Relaxed point defects in RbCuSe4 (P212121)

Each is one defect in a periodic cell, named by the atoms that it adds and removes. Nearby atoms may have rearranged, and its site needn't be the most stable one. Unless it was free, the lattice is the bulk crystal's, which may come from another functional.

One Rb vacancy (Cu8Rb7Se32, charge -1), relaxed in r2SCAN+rVV10:
47
Lattice="5.5046 -8.7575 0 -5.5046 -8.7575 0 0 0 -13.1983" pbc="T T T"
Cu 0.163 -16.296 -12.308
Se 3.234 -9.514 -12.255
Cu 0.135 -7.509 -12.265
Se -2.301 -9.509 -12.247
Se -4.623 -9.811 -11.851
Se 0.885 -9.806 -11.9
Se -3.518 -6.066 -11.898
Se 1.997 -6.074 -11.871
Rb -0.982 -12.633 -11.017
Rb -0.975 -3.884 -10.996
Se -1.908 -7.537 -10.898
Se 3.656 -7.532 -10.907
Se 1.867 -11.944 -8.853
Se 1.859 -3.092 -8.858
Rb 0.975 -8.281 -8.777
Se -0.883 -14.231 -7.982
Se 3.526 -10.465 -7.941
Se -1.986 -10.412 -7.917
Se -0.886 -5.446 -7.908
Se -3.241 -5.215 -7.579
Se 2.291 -5.124 -7.587
Cu -0.19 -11.93 -7.493
Cu -0.159 -3.162 -7.466
Se -0.427 -16.775 -5.815
Cu 2.599 -10.001 -5.754
Cu -2.909 -9.973 -5.732
Se -0.473 -7.99 -5.65
Se 0.779 -11.465 -5.312
Se -3.641 -7.695 -5.293
Se 1.878 -7.719 -5.31
Se 0.791 -2.703 -5.28
Rb -1.748 -13.663 -4.468
Rb -1.774 -4.85 -4.451
Se 4.637 -9.949 -4.388
Se -0.872 -10.002 -4.338
Se 0.886 -14.378 -2.274
Se 0.882 -5.616 -2.257
Rb -3.734 -9.252 -2.183
Rb 1.785 -9.239 -2.191
Se -0.771 -15.833 -1.302
Se -1.863 -12.094 -1.335
Se -0.767 -7.07 -1.281
Se -1.858 -3.323 -1.323
Se 0.474 -12.365 -0.953
Cu -2.594 -5.605 -0.872
Cu 2.907 -5.615 -0.871
Se 0.474 -3.596 -0.931

One Cu vacancy (Cu7Rb8Se32, charge +1), loosely relaxed in r2SCAN+rVV10:
47
Lattice="5.5046 -8.7575 0 -5.5046 -8.7575 0 0 0 -13.1983" pbc="T T T"
Cu 0.131 -7.494 -12.488
Se -2.27 -9.567 -12.238
Se 3.273 -9.308 -12.216
Se 0.892 -9.765 -12.061
Se -4.566 -9.869 -11.976
Se 1.89 -5.962 -11.921
Se -3.4 -6.033 -11.833
Rb -0.971 -12.671 -10.995
Se -1.837 -7.497 -10.987
Rb -0.991 -3.765 -10.937
Se 3.385 -7.43 -10.779
Rb -4.603 -8.253 -8.941
Se 1.83 -11.935 -8.839
Rb 0.827 -8.396 -8.797
Se 1.837 -3.171 -8.846
Se -0.929 -14.206 -7.872
Se -2.028 -10.461 -7.916
Se 3.502 -10.477 -7.925
Se -0.918 -5.473 -7.915
Cu -0.2 -11.934 -7.474
Se -3.244 -5.187 -7.525
Se 2.226 -5.168 -7.526
Cu -0.199 -3.2 -7.44
Cu -2.909 -10.003 -5.72
Cu 2.598 -9.984 -5.733
Se -0.471 -7.98 -5.659
Se 5.038 -8.036 -5.711
Se 0.756 -11.44 -5.308
Se -3.654 -7.723 -5.309
Se 1.865 -7.708 -5.325
Se 0.774 -2.723 -5.284
Rb -1.676 -13.683 -4.408
Rb -1.819 -4.856 -4.383
Se -0.87 -9.98 -4.327
Se 4.641 -10.001 -4.341
Se 0.96 -5.569 -2.328
Rb -3.755 -9.282 -2.171
Rb 1.844 -9.279 -2.236
Se 0.999 -14.446 -2.076
Se -0.717 -7.074 -1.499
Se -0.794 -15.791 -1.407
Se -1.782 -12.084 -1.31
Se -1.763 -3.326 -1.223
Se 0.532 -12.324 -0.897
Cu 2.96 -5.606 -0.868
Se 0.578 -3.645 -0.886
Cu -2.425 -5.6 -0.76

One Cu vacancy (Cu7Rb8Se32, charge -1), relaxed in r2SCAN+rVV10:
47
Lattice="5.5046 -8.7575 0 -5.5046 -8.7575 0 0 0 -13.1983" pbc="T T T"
Cu 0.172 -7.55 -12.367
Se -2.235 -9.573 -12.24
Se 3.344 -9.43 -12.196
Se 0.94 -9.822 -11.936
Se -3.466 -6.057 -11.862
Se 1.96 -6.04 -11.937
Se -4.517 -10.011 -11.831
Rb -0.95 -12.714 -11.064
Se -1.851 -7.509 -10.973
Rb -0.975 -3.906 -11.008
Se 3.522 -7.479 -10.844
Se 1.87 -11.906 -8.876
Rb -4.568 -8.214 -8.936
Se 1.876 -3.161 -8.889
Rb 0.912 -8.297 -8.811
Se -0.89 -14.171 -7.895
Se 3.521 -10.45 -7.905
Se -1.999 -10.441 -7.91
Se -0.883 -5.429 -7.894
Cu -0.155 -11.889 -7.476
Se -3.222 -5.137 -7.527
Se 2.274 -5.129 -7.504
Cu -0.151 -3.149 -7.471
Cu -2.907 -9.997 -5.715
Cu 2.598 -9.999 -5.718
Se -0.489 -7.995 -5.658
Se 5.03 -8.017 -5.72
Se 0.771 -11.457 -5.286
Se -3.654 -7.723 -5.296
Se 1.85 -7.726 -5.297
Se 0.78 -2.712 -5.285
Rb -1.746 -13.685 -4.393
Rb -1.808 -4.872 -4.395
Se -0.879 -9.991 -4.317
Se 4.639 -9.983 -4.338
Se 0.877 -14.373 -2.283
Se 0.862 -5.612 -2.296
Rb -3.789 -9.204 -2.071
Rb 1.81 -9.2 -2.142
Se -0.804 -15.807 -1.397
Se -1.837 -12.058 -1.34
Se -0.799 -7.071 -1.337
Se -1.832 -3.296 -1.316
Se 0.508 -12.356 -0.954
Cu 2.918 -5.584 -0.933
Se 0.507 -3.613 -0.943
Cu -2.591 -5.571 -0.836

One Se vacancy (Cu8Rb8Se31, charge +2), relaxed in r2SCAN+rVV10:
47
Lattice="5.5046 -8.7575 0 -5.5046 -8.7575 0 0 0 -13.1983" pbc="T T T"
Cu 0.182 -16.33 -12.43
Se 3.223 -9.504 -12.353
Cu 0.157 -7.549 -12.27
Se -2.288 -9.563 -12.24
Se -4.619 -9.834 -11.897
Se 0.913 -9.822 -11.936
Se -3.537 -6.083 -11.914
Se 1.995 -6.057 -11.83
Se 3.658 -7.532 -11
Rb -1.316 -3.756 -10.961
Rb -0.927 -12.671 -10.928
Se -1.907 -7.549 -10.937
Se 1.552 -3.23 -8.955
Rb 0.993 -8.08 -8.914
Rb -4.672 -7.981 -8.852
Se 1.486 -11.723 -8.387
Se -2.343 -10.42 -8.336
Se 3.488 -10.366 -8.075
Se -1.226 -5.421 -7.852
Se -1.072 -13.999 -7.655
Se 2.071 -5.107 -7.428
Cu -0.394 -3.199 -7.448
Se 2.038 -13.773 -7.191
Cu -0.643 -11.643 -7.157
Cu 3.258 -9.281 -6.026
Cu -2.754 -10.256 -5.937
Se -0.308 -8.331 -5.796
Se -3.313 -7.961 -5.579
Se -0.214 -16.712 -5.481
Se 0.8 -2.828 -5.398
Se 1.859 -7.629 -5.171
Se -0.547 -10.562 -4.982
Rb -1.798 -13.659 -4.251
Rb -1.554 -5.148 -4.326
Se -0.591 -1.268 -4.249
Se 0.94 -14.393 -2.287
Rb 1.626 -9.394 -2.277
Rb -3.377 -9.215 -2.31
Se 0.997 -5.585 -2.076
Se -0.728 -15.907 -1.414
Se -0.711 -7.035 -1.269
Se -1.804 -3.304 -1.344
Se -1.792 -12.114 -1.174
Se 0.558 -12.448 -0.893
Cu -2.534 -5.552 -0.858
Cu 3.028 -5.648 -0.773
Se 0.504 -3.532 -0.849

One Se vacancy (Cu8Rb8Se31, charge -2), relaxed in r2SCAN+rVV10:
47
Lattice="5.5046 -8.7575 0 -5.5046 -8.7575 0 0 0 -13.1983" pbc="T T T"
Cu -0.006 -16.462 -12.633
Se -2.34 -9.661 -12.265
Cu 0.075 -7.462 -12.3
Se 3.092 -9.551 -12.121
Se -3.704 -6.174 -12.041
Se 1.939 -6.02 -11.954
Se -4.682 -9.888 -11.909
Se 0.762 -9.747 -11.693
Rb -0.868 -12.725 -11.218
Rb -1.017 -3.981 -11.066
Se -1.976 -7.522 -10.973
Se 3.58 -7.469 -10.964
Se 1.898 -11.841 -8.85
Rb -4.59 -8.262 -8.881
Se 1.912 -3.145 -8.85
Rb 1.018 -8.161 -8.728
Se -0.849 -14.149 -7.882
Se -1.969 -10.391 -7.924
Se 3.554 -10.394 -7.854
Se -0.855 -5.388 -7.873
Se -3.203 -5.122 -7.553
Cu -0.134 -11.85 -7.49
Cu -0.126 -3.113 -7.454
Se 2.339 -5.095 -7.428
Cu -2.9 -9.995 -5.723
Cu 2.626 -9.926 -5.651
Se 5.015 -8.076 -5.713
Se -0.46 -7.936 -5.611
Se -3.654 -7.689 -5.372
Se 0.783 -11.38 -5.311
Se 0.799 -2.729 -5.261
Se 1.871 -7.662 -5.201
Se -0.905 -9.984 -4.312
Se 4.673 -9.978 -4.258
Rb -1.943 -4.803 -4.287
Rb -1.24 -13.871 -4.134
Se 0.865 -5.561 -2.333
Rb -3.724 -9.108 -2.154
Rb 1.629 -9.266 -2.004
Se 4.534 -7.33 -1.565
Se -1.7 -12.12 -1.314
Se -0.85 -6.973 -1.32
Se -1.909 -3.19 -1.27
Se 0.757 -12.647 -1.157
Cu 2.912 -5.695 -0.996
Se 0.53 -3.579 -1.002
Cu -2.533 -5.402 -0.727

One Se vacancy (Cu8Rb8Se31, charge -4), relaxed in r2SCAN+rVV10:
47
Lattice="5.5046 -8.7575 0 -5.5046 -8.7575 0 0 0 -13.1983" pbc="T T T"
Cu 0.257 -16.341 -12.46
Se -2.246 -9.902 -12.322
Cu -0.088 -7.14 -12.296
Se -4.808 -9.822 -11.882
Se 1.912 -6.029 -11.898
Se 1.681 -14.652 -11.728
Se 2.262 -10.157 -11.463
Se 3.491 -8.151 -11.546
Rb -1.016 -4.095 -11.187
Rb -1.01 -12.815 -11.044
Se -1.281 -8.363 -10.807
Se 2.043 -11.751 -9.075
Rb -4.25 -8.089 -9.05
Se 1.934 -3.194 -8.856
Rb 1.315 -8.169 -8.819
Se -0.741 -14.223 -7.892
Se -1.897 -10.532 -7.897
Se 3.713 -10.399 -7.91
Se -0.83 -5.473 -7.868
Cu 0.025 -11.909 -7.612
Se 2.403 -5.195 -7.521
Se -3.174 -5.082 -7.466
Cu -0.071 -3.202 -7.465
Se -0.301 -16.898 -5.722
Cu -2.781 -10.184 -5.685
Cu 2.738 -10.063 -5.731
Se -0.321 -8.058 -5.664
Se 0.917 -11.538 -5.395
Se -3.469 -7.885 -5.419
Se 0.861 -2.844 -5.256
Se 2.01 -7.796 -5.234
Rb -1.657 -13.72 -4.396
Se -0.738 -10.098 -4.349
Rb -1.862 -4.979 -4.31
Se -0.766 -1.336 -4.296
Se 0.884 -14.368 -2.401
Se 0.78 -5.457 -2.273
Rb -3.656 -8.93 -2.1
Rb 1.879 -8.831 -1.783
Se -2.095 -11.946 -1.563
Se -0.839 -15.675 -1.41
Se 3.357 -11.924 -1.383
Se -0.967 -6.751 -1.229
Se 0.212 -3.242 -1.089
Cu 2.816 -5.418 -0.862
Cu -2.985 -5.33 -0.681
Se -0.062 -11.242 -0.538

One Se vacancy (Cu8Rb8Se31, charge +1, atomic moments summing to 0.8 μB), relaxed in r2SCAN+rVV10:
47
Lattice="5.5046 -8.7575 0 -5.5046 -8.7575 0 0 0 -13.1983" pbc="T T T"
Cu 0.189 -16.344 -12.418
Se 3.241 -9.506 -12.361
Cu 0.167 -7.555 -12.314
Se -2.266 -9.574 -12.235
Se -4.604 -9.839 -11.871
Se 0.926 -9.837 -11.915
Se -3.538 -6.098 -11.911
Se 1.98 -6.07 -11.829
Se -1.877 -7.551 -10.954
Se 3.664 -7.543 -10.998
Rb -1.312 -3.757 -10.961
Rb -0.934 -12.684 -10.931
Se 1.602 -3.227 -8.999
Rb 1.008 -8.087 -8.909
Rb -4.654 -8.006 -8.835
Se 1.507 -11.757 -8.4
Se -2.3 -10.403 -8.329
Se 3.49 -10.394 -8.05
Se -1.201 -5.423 -7.853
Se -1.06 -14.006 -7.659
Cu -0.35 -3.208 -7.468
Se 2.075 -5.08 -7.445
Se 2.059 -13.807 -7.19
Cu -0.608 -11.658 -7.166
Cu 3.225 -9.278 -6.025
Cu -2.753 -10.234 -5.947
Se -0.333 -8.307 -5.795
Se -0.244 -16.697 -5.487
Se -3.316 -7.934 -5.499
Se 0.803 -2.799 -5.398
Se 1.854 -7.609 -5.18
Se -0.53 -10.552 -4.996
Rb -1.804 -13.643 -4.252
Rb -1.576 -5.095 -4.324
Se -0.621 -1.256 -4.256
Se 0.922 -14.384 -2.274
Rb 1.64 -9.376 -2.27
Rb -3.44 -9.229 -2.267
Se 0.968 -5.576 -2.14
Se -0.748 -15.883 -1.383
Se -0.727 -7.046 -1.294
Se -1.822 -3.314 -1.323
Se -1.805 -12.106 -1.184
Se 0.538 -12.427 -0.879
Cu -2.556 -5.582 -0.866
Cu 2.985 -5.639 -0.788
Se 0.497 -3.576 -0.837

One Se vacancy (Cu8Rb8Se31, charge -1, atomic moments summing to 0.7 μB), relaxed in r2SCAN+rVV10:
47
Lattice="5.5046 -8.7575 0 -5.5046 -8.7575 0 0 0 -13.1983" pbc="T T T"
Cu 0.104 -16.372 -12.519
Se -2.296 -9.598 -12.294
Cu 0.116 -7.52 -12.32
Se 3.181 -9.543 -12.216
Se -4.64 -9.848 -11.932
Se -3.608 -6.132 -11.855
Se 1.933 -6.041 -11.889
Se 0.849 -9.802 -11.825
Rb -0.927 -12.692 -11.157
Se 3.602 -7.502 -10.968
Rb -0.97 -3.926 -11.023
Se -1.904 -7.56 -10.917
Se 1.895 -11.877 -8.87
Rb -4.568 -8.269 -8.847
Rb 0.997 -8.21 -8.768
Se 1.895 -3.152 -8.833
Se -0.867 -14.172 -7.894
Se -1.976 -10.411 -7.921
Se 3.545 -10.407 -7.911
Se -0.869 -5.41 -7.875
Se -3.217 -5.139 -7.556
Cu -0.144 -11.876 -7.517
Se 2.315 -5.117 -7.453
Cu -0.149 -3.128 -7.458
Cu -2.91 -9.981 -5.729
Cu 2.591 -9.954 -5.732
Se 5.013 -8.027 -5.72
Se -0.465 -7.948 -5.634
Se -3.664 -7.686 -5.351
Se 0.766 -11.407 -5.331
Se 0.781 -2.702 -5.266
Se 1.875 -7.682 -5.247
Se -0.896 -9.975 -4.34
Se 4.624 -9.985 -4.335
Rb -1.913 -4.833 -4.325
Rb -1.446 -13.768 -4.222
Se 0.848 -5.592 -2.305
Rb -3.75 -9.156 -2.193
Rb 1.685 -9.289 -2.088
Se -0.761 -15.727 -1.42
Se -1.794 -12.066 -1.312
Se -0.845 -7.034 -1.305
Se -1.957 -3.291 -1.283
Se 0.587 -12.765 -1.135
Se 0.476 -3.603 -0.993
Cu 2.881 -5.591 -0.89
Cu -2.5 -5.464 -0.603

One Se vacancy (Cu8Rb8Se31, charge -3, atomic moments summing to 0.7 μB), relaxed in r2SCAN+rVV10:
47
Lattice="5.5046 -8.7575 0 -5.5046 -8.7575 0 0 0 -13.1983" pbc="T T T"
Cu 0.1 -16.326 -12.404
Se -2.327 -9.835 -12.282
Cu -0.005 -7.208 -12.317
Se -4.774 -9.829 -11.924
Se 1.982 -6.038 -11.923
Se -3.765 -5.998 -11.832
Se 2.395 -9.806 -11.631
Rb -1.063 -4.019 -11.202
Rb -0.941 -12.779 -11.054
Se 3.55 -7.823 -11.127
Se -1.543 -8.069 -10.857
Rb -4.397 -8.192 -8.987
Se 2.002 -11.862 -8.929
Se 1.914 -3.222 -8.884
Rb 1.106 -8.315 -8.803
Se -0.785 -14.231 -7.899
Se -1.93 -10.535 -7.931
Se 3.642 -10.441 -7.867
Se -0.825 -5.473 -7.93
Cu -0.046 -11.928 -7.548
Se -3.162 -5.151 -7.544
Se 2.372 -5.219 -7.53
Cu -0.086 -3.202 -7.472
Se -0.35 -16.847 -5.732
Cu -2.811 -10.122 -5.727
Cu 2.71 -10.041 -5.667
Se -0.355 -8.044 -5.673
Se -3.508 -7.82 -5.467
Se 0.857 -11.491 -5.342
Se 1.975 -7.753 -5.286
Se 0.846 -2.799 -5.276
Rb -1.648 -13.701 -4.356
Se -0.797 -10.054 -4.328
Rb -1.846 -4.948 -4.324
Se -0.763 -1.281 -4.301
Se 0.938 -14.466 -2.406
Se 0.862 -5.491 -2.279
Rb -3.631 -9.003 -2.138
Rb 1.965 -8.952 -1.95
Se -0.815 -15.77 -1.42
Se -1.981 -11.969 -1.438
Se 3.423 -12.014 -1.332
Se -0.849 -6.859 -1.274
Se 0.289 -3.344 -1.068
Cu 2.921 -5.479 -0.882
Cu -2.858 -5.483 -0.771
Se 0.086 -11.21 -0.515

One interstitial Rb atom (Cu8Rb9Se32, charge +1), loosely relaxed in r2SCAN+rVV10:
49
Lattice="5.5046 -8.7575 0 -5.5046 -8.7575 0 0 0 -13.1983" pbc="T T T"
Cu 0.038 -16.548 -12.584
Se 3.284 -9.257 -12.45
Cu 0.107 -7.374 -12.432
Se -2.281 -9.639 -12.334
Se -3.653 -6.342 -12.188
Se 0.816 -9.618 -12.073
Se 2.024 -6.003 -12.074
Se -4.603 -9.928 -11.931
Rb 2.452 -12.182 -11.6
Se -1.917 -7.544 -11.092
Rb -1.106 -12.57 -10.974
Se 3.601 -7.41 -10.988
Rb -0.132 -4.193 -10.752
Rb 0.947 -8.354 -8.78
Rb -4.527 -8.285 -8.803
Se 1.916 -3.055 -8.657
Se 1.799 -11.927 -8.567
Se -0.876 -14.185 -7.892
Se 3.537 -10.491 -7.779
Se -0.895 -5.472 -7.805
Se -1.932 -10.402 -7.71
Se 2.282 -5.185 -7.524
Se -3.23 -5.265 -7.409
Cu -0.149 -3.192 -7.306
Cu -0.193 -11.934 -7.244
Se 5.006 -8.014 -5.652
Cu -2.933 -9.959 -5.567
Cu 2.571 -9.967 -5.629
Se -0.507 -8.017 -5.628
Se -3.676 -7.677 -5.256
Se 1.835 -7.678 -5.32
Se 0.767 -11.43 -5.09
Se 0.768 -2.674 -5.135
Rb -1.821 -13.602 -4.47
Rb -1.766 -4.864 -4.449
Se 4.606 -9.949 -4.25
Se -0.895 -9.942 -4.203
Se 0.836 -14.328 -2.412
Se 0.869 -5.561 -2.383
Rb 1.756 -9.187 -2.257
Rb -3.728 -9.206 -2.189
Se -0.816 -15.83 -1.513
Se -1.881 -3.307 -1.469
Se -1.938 -12.06 -1.384
Se -0.776 -7.03 -1.449
Se 0.398 -12.327 -1.087
Cu -2.64 -5.634 -1.089
Cu 2.909 -5.605 -1.05
Se 0.429 -3.605 -1.004

One interstitial Cu atom (Cu9Rb8Se32, charge +1), loosely relaxed in r2SCAN+rVV10:
49
Lattice="5.5046 -8.7575 0 -5.5046 -8.7575 0 0 0 -13.1983" pbc="T T T"
Se 3.304 -9.785 -12.405
Cu 0.146 -16.41 -12.339
Se -2.279 -9.662 -12.256
Cu 0.176 -7.673 -12.345
Se 0.969 -9.893 -11.878
Se -3.521 -6.166 -11.905
Se 1.965 -6.173 -11.891
Se -4.617 -9.916 -11.825
Rb -0.907 -4.115 -11.051
Rb -0.977 -12.694 -11.031
Se -1.871 -7.624 -10.981
Se 3.76 -7.326 -10.836
Cu 3.443 -9.573 -10.102
Se 1.822 -11.973 -8.883
Se 1.874 -3.135 -8.895
Rb -4.429 -8.2 -8.759
Rb 0.824 -8.196 -8.742
Se 3.512 -10.449 -7.951
Se -0.902 -14.183 -7.88
Se -1.994 -10.428 -7.922
Se -0.91 -5.422 -7.85
Se 2.262 -13.879 -7.475
Cu -0.181 -11.899 -7.494
Se 2.268 -5.116 -7.54
Cu -0.146 -3.14 -7.537
Se -0.488 -16.695 -5.692
Cu -2.929 -9.958 -5.737
Cu 2.543 -9.903 -5.742
Se -0.519 -7.957 -5.628
Se 0.773 -11.426 -5.332
Se -3.665 -7.674 -5.275
Se 1.827 -7.65 -5.298
Se 0.755 -2.676 -5.344
Rb -1.764 -13.602 -4.416
Se -0.896 -9.982 -4.361
Se 4.597 -9.967 -4.427
Rb -1.762 -4.848 -4.389
Se 0.912 -14.412 -2.258
Se 0.915 -5.659 -2.255
Rb -3.753 -9.322 -2.203
Rb 1.785 -9.299 -2.236
Se -0.744 -15.875 -1.313
Se -1.855 -12.132 -1.292
Se -0.738 -7.12 -1.301
Se -1.851 -3.392 -1.301
Se 0.482 -12.418 -0.932
Cu -2.569 -5.671 -0.871
Cu 2.933 -5.665 -0.86
Se 0.498 -3.669 -0.926

One interstitial Cu atom (Cu9Rb8Se32, charge -1), relaxed in r2SCAN+rVV10:
49
Lattice="5.5046 -8.7575 0 -5.5046 -8.7575 0 0 0 -13.1983" pbc="T T T"
Cu 0.164 -16.178 -12.335
Se -2.475 -9.768 -12.347
Se 3.06 -9.466 -12.28
Cu -2.564 -7.481 -12.331
Cu 0.022 -7.282 -12.044
Se 0.641 -1.019 -12.02
Se 1.666 -14.424 -11.861
Se 0.701 -9.678 -11.905
Se 2.011 -5.955 -11.933
Rb -1.005 -12.54 -11.039
Se 3.595 -7.469 -10.989
Rb -1.018 -3.635 -11.023
Se -1.574 -6.695 -10.353
Rb -4.262 -8.279 -8.984
Se 1.933 -12.034 -8.81
Rb 0.949 -8.427 -8.757
Se 1.87 -3.258 -8.805
Se -0.8 -14.298 -7.983
Se 3.573 -10.537 -7.888
Se -1.968 -10.584 -7.842
Se -0.813 -5.504 -7.595
Se 2.377 -5.311 -7.594
Cu -0.118 -12.02 -7.469
Se -3.168 -5.234 -7.407
Cu -0.097 -3.213 -7.375
Se 5.067 -8.132 -5.759
Cu 2.6 -10.104 -5.706
Cu -2.891 -10.128 -5.649
Se -0.471 -8.113 -5.609
Se 0.796 -11.58 -5.274
Se -3.621 -7.825 -5.33
Se 1.883 -7.821 -5.308
Se 0.786 -2.79 -5.177
Rb -1.742 -13.816 -4.529
Se -0.871 -10.135 -4.288
Se 4.619 -10.047 -4.321
Rb -1.812 -4.969 -4.298
Se 0.831 -14.426 -2.336
Se 0.819 -5.611 -2.263
Rb -3.736 -9.255 -2.185
Rb 1.651 -9.164 -2.133
Se -1.955 -12.174 -1.636
Se -0.826 -15.866 -1.387
Se -1.945 -3.284 -1.359
Se 0.311 -12.358 -1.123
Se -0.901 -7.055 -1.1
Cu 2.855 -5.644 -0.972
Se 0.397 -3.579 -0.995
Cu -2.707 -5.519 -0.823

One interstitial Cu atom (Cu9Rb8Se32, charge -3, atomic moments summing to 1.5 μB), relaxed in r2SCAN+rVV10:
49
Lattice="5.5046 -8.7575 0 -5.5046 -8.7575 0 0 0 -13.1983" pbc="T T T"
Se 4.222 -9.973 -13.153
Cu 0.024 -7.706 -12.425
Cu -0.132 -16.728 -12.306
Se 0.502 -10.033 -12.167
Se -3.72 -6.479 -12.005
Se -2.464 -9.94 -11.941
Se 1.801 -6.228 -11.87
Cu 2.719 -9.815 -11.324
Se -4.67 -10.054 -11.099
Rb -1.164 -4.226 -11.129
Rb -0.953 -12.992 -10.965
Se -1.922 -7.739 -10.983
Se 3.504 -7.571 -10.753
Se 2.107 -11.047 -9.348
Se -3.571 -11.745 -8.931
Rb 0.874 -8.038 -8.757
Rb -4.331 -8.031 -8.517
Se -1.849 -10.381 -7.906
Se 3.798 -10.192 -7.885
Se -0.914 -5.304 -7.869
Se -0.712 -14.119 -7.779
Cu 0.042 -11.82 -7.59
Se 2.23 -13.661 -7.475
Se 2.407 -5.082 -7.502
Cu -0.031 -3.09 -7.538
Cu -2.757 -10.067 -5.668
Cu 2.779 -9.963 -5.734
Se -0.304 -8.021 -5.56
Se -0.273 -16.731 -5.446
Se 0.982 -11.467 -5.424
Se 0.882 -2.74 -5.308
Se 2.016 -7.727 -5.203
Se -3.448 -7.825 -5.071
Rb -1.69 -4.939 -4.537
Rb -1.794 -13.558 -4.368
Se -0.723 -10.089 -4.316
Se -0.764 -1.308 -4.261
Se 0.732 -14.397 -2.308
Se 0.771 -5.636 -2.237
Rb 1.77 -9.197 -2.113
Rb -3.775 -9.199 -1.978
Se 3.184 -12.376 -1.594
Se -0.879 -7.18 -1.387
Se -0.911 -15.83 -1.313
Se -2.12 -12.128 -1.196
Cu -2.799 -5.879 -0.967
Se -0.021 -3.398 -0.984
Se 0.267 -12.156 -0.856
Cu 2.714 -5.683 -0.851

One interstitial Cu atom (Cu9Rb8Se32, charge -2, atomic moments summing to 0.8 μB), relaxed in r2SCAN+rVV10:
49
Lattice="5.5046 -8.7575 0 -5.5046 -8.7575 0 0 0 -13.1983" pbc="T T T"
Se 3.991 -9.723 -12.893
Cu 0.132 -7.661 -12.43
Se -2.297 -9.808 -12.259
Cu -0.15 -16.536 -12.233
Se 0.495 -10.005 -12.102
Se -3.671 -6.378 -11.99
Se 1.845 -6.125 -11.876
Se 0.809 -1.304 -11.775
Cu 2.608 -9.609 -11.071
Se -1.925 -7.693 -11.017
Rb -1.167 -4.104 -10.997
Rb -0.934 -12.859 -10.914
Se 3.508 -7.344 -10.593
Se 2.008 -11 -9.272
Se 1.899 -3.122 -8.842
Rb -4.443 -8.147 -8.665
Rb 0.775 -7.982 -8.738
Se -1.898 -10.428 -7.926
Se -0.705 -14.113 -7.761
Se 3.753 -10.188 -7.845
Se -1.017 -5.348 -7.8
Cu 0.054 -11.783 -7.593
Se 2.375 -5.099 -7.483
Cu -0.132 -3.125 -7.48
Se 2.125 -13.679 -7.387
Cu -2.819 -10.045 -5.716
Cu 2.718 -9.906 -5.713
Se -0.386 -7.951 -5.577
Se -0.326 -16.746 -5.484
Se 0.93 -11.427 -5.391
Se 0.845 -2.744 -5.27
Se 1.944 -7.666 -5.173
Se -3.516 -7.806 -5.098
Rb -1.778 -4.898 -4.482
Rb -1.708 -13.545 -4.427
Se -0.8 -10.04 -4.345
Se -0.816 -1.318 -4.262
Se 0.812 -14.434 -2.319
Se 0.835 -5.768 -2.303
Rb 1.771 -9.415 -2.195
Rb -3.786 -9.372 -2.107
Se -0.82 -7.287 -1.408
Se -2.03 -3.656 -1.4
Se -0.837 -15.931 -1.31
Se -1.964 -12.211 -1.258
Cu -2.697 -5.922 -0.984
Se 0.312 -3.807 -0.97
Se 0.394 -12.409 -0.901
Cu 2.822 -5.748 -0.867

One interstitial Se atom (Cu8Rb8Se33, charge +2), relaxed in r2SCAN+rVV10:
49
Lattice="5.5046 -8.7575 0 -5.5046 -8.7575 0 0 0 -13.1983" pbc="T T T"
Cu 0.214 -16.382 -12.423
Se -2.172 -9.512 -12.367
Se 3.534 -9.386 -12.386
Cu 0.065 -7.375 -12.371
Se 2.01 -6.173 -12.032
Se -4.491 -9.863 -11.942
Se 1.165 -9.824 -11.913
Se -3.489 -6.15 -11.903
Rb -1.56 -12.544 -11.08
Se 1.631 -12.102 -11.086
Rb -0.628 -4.013 -11.032
Se -1.818 -7.606 -10.927
Se 3.698 -7.472 -10.946
Rb -4.596 -8.21 -8.85
Rb 0.991 -8.148 -8.793
Se 1.729 -3.049 -8.76
Se 1.636 -11.762 -8.63
Se -0.997 -14.112 -7.98
Se 3.508 -10.418 -7.966
Se -2.093 -10.337 -7.907
Se -1.02 -5.387 -7.879
Se 2.183 -5.068 -7.496
Se 2.187 -14.017 -7.448
Cu -0.262 -3.155 -7.377
Cu -0.411 -11.879 -7.303
Cu 2.524 -9.888 -5.821
Se 4.956 -7.897 -5.755
Cu -2.986 -9.854 -5.725
Se -0.54 -7.889 -5.681
Se -3.711 -7.566 -5.354
Se 1.803 -7.617 -5.351
Se 0.704 -11.354 -5.276
Se 0.717 -2.577 -5.24
Rb -1.775 -13.594 -4.411
Se 4.562 -9.851 -4.382
Rb -1.799 -4.756 -4.385
Se -0.939 -9.861 -4.342
Se 0.95 -14.306 -2.272
Rb -3.732 -9.258 -2.272
Rb 1.803 -9.222 -2.257
Se 0.908 -5.605 -2.322
Se -0.683 -15.809 -1.386
Se -0.77 -7.053 -1.362
Se -1.847 -12.077 -1.336
Se -1.793 -3.266 -1.265
Se 0.493 -12.324 -0.967
Cu 2.965 -5.643 -0.981
Se 0.549 -3.62 -0.983
Cu -2.542 -5.546 -0.855
